Relaxed structures: Pnma Sr2Si(001) on Pnma Sr2Sn(001)

1 cell of Sr2Si(001) on 1 of Sr2Sn(001), with [010] along [010]; the film is strained by +4.5% and +3.7% in the plane and −2.9% along its normal. The learned potential PET-MAD placed the film on the substrate, for up to three pairs of terminations. DFT then relaxed up to 6 Å on each side of the interface, with the rest of the substrate held and the rest of the film rigid, and the same atoms of each slab alone.

The interface (10 Si, 10 Sn and 40 Sr atoms), relaxed in r2SCAN+rVV10:
60
Lattice="5.3505 0 0 0 8.3881 0 0 0 60.48" pbc="T T F"
Sr 4.013 3.938 6.937
Sn 1.337 2.15 7.678
Sr 1.33 7.216 7.651
Sr 4.01 1.193 9.351
Sn 4.008 6.256 9.569
Sr 1.336 4.05 10.424
Sr 1.338 8.209 11.79
Sn 4.013 2.107 12.537
Sr 4.013 5.503 12.871
Sr 1.338 2.885 14.357
Sn 1.338 6.281 14.691
Sr 4.013 0.179 15.438
Sr 4.013 4.373 16.828
Sn 1.338 2.087 17.575
Sr 1.338 7.079 17.91
Sr 4.013 1.309 19.396
Sn 4.013 6.301 19.73
Sr 1.338 4.015 20.477
Sr 1.338 8.209 21.867
Sn 4.013 2.107 22.614
Sr 4.013 5.503 22.949
Sr 1.338 2.885 24.435
Sn 1.338 6.281 24.769
Sr 4.013 0.179 25.516
Sr 4.012 4.362 26.894
Sn 1.34 2.09 27.666
Sr 1.338 7.1 27.95
Sr 4.017 1.34 29.561
Sn 4.014 6.309 29.749
Sr 1.339 4.037 30.492
Sr 1.349 8.107 31.878
Si 4.03 2.056 32.653
Sr 4.021 5.295 32.875
Sr 1.355 2.791 34.276
Si 1.345 6.072 34.414
Sr 4.033 0.024 35.154
Sr 4.036 4.182 36.575
Si 1.359 1.868 37.302
Sr 1.356 6.959 37.436
Sr 4.034 1.107 38.931
Si 4.032 6.192 39.065
Sr 1.359 3.89 39.804
Sr 1.364 8.088 41.205
Si 4.036 2 41.944
Sr 4.038 5.297 42.074
Sr 1.36 2.761 43.579
Si 1.363 6.065 43.709
Sr 4.034 8.365 44.45
Sr 4.029 4.171 45.846
Si 1.359 1.868 46.59
Sr 1.356 6.959 46.723
Sr 4.034 1.107 48.219
Si 4.032 6.192 48.352
Sr 1.364 3.944 49.081
Sr 1.365 8.166 50.503
Sr 4.037 5.166 51.328
Si 4.031 1.934 51.365
Si 1.359 6.123 52.815
Sr 1.356 2.985 53.035
Sr 4.033 7.876 53.554

The strained slab of Pnma Sr2Si(001) alone (10 Si and 20 Sr atoms), relaxed in r2SCAN+rVV10:
30
Lattice="5.3505 0 0 0 8.3881 0 0 0 34.56" pbc="T T F"
Sr 1.361 0.202 6.543
Sr 4.036 5.08 7.078
Si 4.037 1.914 7.304
Si 1.36 6.132 8.734
Sr 1.361 2.892 8.779
Sr 4.036 8.27 9.61
Sr 4.038 4.109 11.035
Si 1.362 1.865 11.757
Sr 1.359 6.956 11.89
Sr 4.037 1.104 13.386
Si 4.035 6.189 13.519
Sr 1.362 3.887 14.258
Sr 1.367 8.085 15.659
Si 4.039 1.997 16.398
Sr 4.041 5.293 16.529
Sr 1.363 2.758 18.033
Si 1.367 6.061 18.163
Sr 4.037 8.362 18.904
Sr 4.032 4.168 20.3
Si 1.362 1.865 21.044
Sr 1.359 6.956 21.178
Sr 4.037 1.104 22.673
Si 4.035 6.189 22.807
Sr 1.367 3.941 23.535
Sr 1.369 8.163 24.958
Si 4.034 1.931 25.82
Sr 4.04 5.163 25.782
Si 1.362 6.12 27.27
Sr 1.359 2.982 27.49
Sr 4.037 7.873 28.008
